Relaxed structures: BeCu2GeTe4

In BeCu2GeTe4, a fraction x of the Cu atoms was replaced by Ag. Every composition used one cell of 8 atoms with 2 of these sites, and the atoms and the lattice relaxed.

BeCu2GeTe4 (I-42m), relaxed in vdW-DF2 (VASP):
{"group": "I-42m", "cell": {"a": 6.119, "c": 12.41}, "sites": [["Be", "2a", 0, 0, 0], ["Cu", "4d", 0, 0.5, 0.25], ["Ge", "2b", 0, 0, 0.5], ["Te", "8i", 0.2297, 0.2297, 0.8735]]}

BeCu2GeTe4 (I-42m), relaxed in r2SCAN+SOC (our DFT code):
{"group": "I-42m", "cell": {"a": 5.875, "c": 11.93}, "sites": [["Be", "2a", 0, 0, 0], ["Cu", "4d", 0, 0.5, 0.25], ["Ge", "2b", 0, 0, 0.5], ["Te", "8i", 0.2363, 0.2363, 0.8727]]}

BeCuAgGeTe4 (I-4), relaxed in vdW-DF2 (VASP):
{"group": "I-4", "cell": {"a": 6.191, "c": 12.856}, "sites": [["Ag", "2d", 0, 0.5, 0.75], ["Be", "2a", 0, 0, 0], ["Cu", "2c", 0, 0.5, 0.25], ["Ge", "2b", 0, 0, 0.5], ["Te", "8g", 0.216, 0.7587, 0.1205]]}

BeAg2GeTe4 (I-42m), relaxed in r2SCAN+SOC (our DFT code):
{"group": "I-42m", "cell": {"a": 5.949, "c": 13.077}, "sites": [["Ag", "4d", 0, 0.5, 0.25], ["Be", "2a", 0, 0, 0], ["Ge", "2b", 0, 0, 0.5], ["Te", "8i", 0.2376, 0.2376, 0.8862]]}
